Relaxed structures: Fe6Ge2P

One point defect at a time was put into Fe6Ge2P: Fe vacancy (13-fold site); Ge vacancy. The perfect cell has 27 atoms. Its lattice was held, and the atoms relaxed.

Fe6Ge2P (P-62m), spin-polarized, relaxed in PBEsol:
{"group": "P-62m", "cell": {"a": 6.299, "c": 3.031}, "sites": [["Fe", "3f", 0, 0.6145, 0], ["Fe", "3g", 0, 0.2543, 0.5], ["Ge", "2d", "1/3", "2/3", 0.5], ["P", "1a", 0, 0, 0]]}

A neutral Fe vacancy (13-fold site) in Fe6Ge2P (P-62m), 27-atom cell, spin-polarized, relaxed in PBEsol:
26
Lattice="-3.1496 -5.4553 3.0314 6.2992 0 3.0314 -3.1496 5.4553 3.0314" pbc="T T T"
P 0.073 0 1.512
Fe -0.788 -1.397 3.013
Fe -0.788 1.397 3.013
Fe 1.567 0 3.11
Fe 1.219 -2.138 4.534
Fe -2.421 0 4.539
Fe 1.219 2.138 4.534
Fe -1.926 -3.328 4.557
P -0.027 0 4.562
Fe 3.889 0 4.568
Fe -1.926 3.328 4.557
Ge 0.033 -3.733 5.986
Fe -4.746 0 5.951
Ge 0.033 3.733 5.986
Fe 2.371 -4.072 6.092
Ge 3.13 -1.811 6.08
Ge -3.134 -1.737 6.121
Fe -0.775 -1.426 6.052
Fe 1.566 0 6.09
Fe -0.775 1.426 6.052
Ge -3.134 1.737 6.121
Ge 3.13 1.811 6.08
Fe 2.371 4.072 6.092
Fe 1.184 -2.149 7.579
P -0.1 0 7.568
Fe 1.184 2.149 7.579

A neutral Ge vacancy in Fe6Ge2P (P-62m), 27-atom cell, spin-polarized, relaxed in PBEsol:
{"group": "R3", "cell": {"a": 10.911, "c": 9.094}, "sites": [["Fe", "9b", 0.0821, 0.8423, 0.0007], ["Fe", "9b", 0.0834, 0.5819, 0.3319], ["Fe", "9b", 0.0838, 0.5828, 0.0014], ["Fe", "9b", 0.1951, 0.0721, 0.8433], ["Fe", "9b", 0.2001, 0.0733, 0.1587], ["Fe", "9b", 0.2022, 0.0756, 0.4986], ["Ge", "3a", 0, 0, 0.3235], ["Ge", "3a", 0, 0, 0.6721], ["Ge", "9b", 0.0026, 0.3339, 0.3333], ["P", "9b", 0.0024, 0.6688, 0.8336]]}
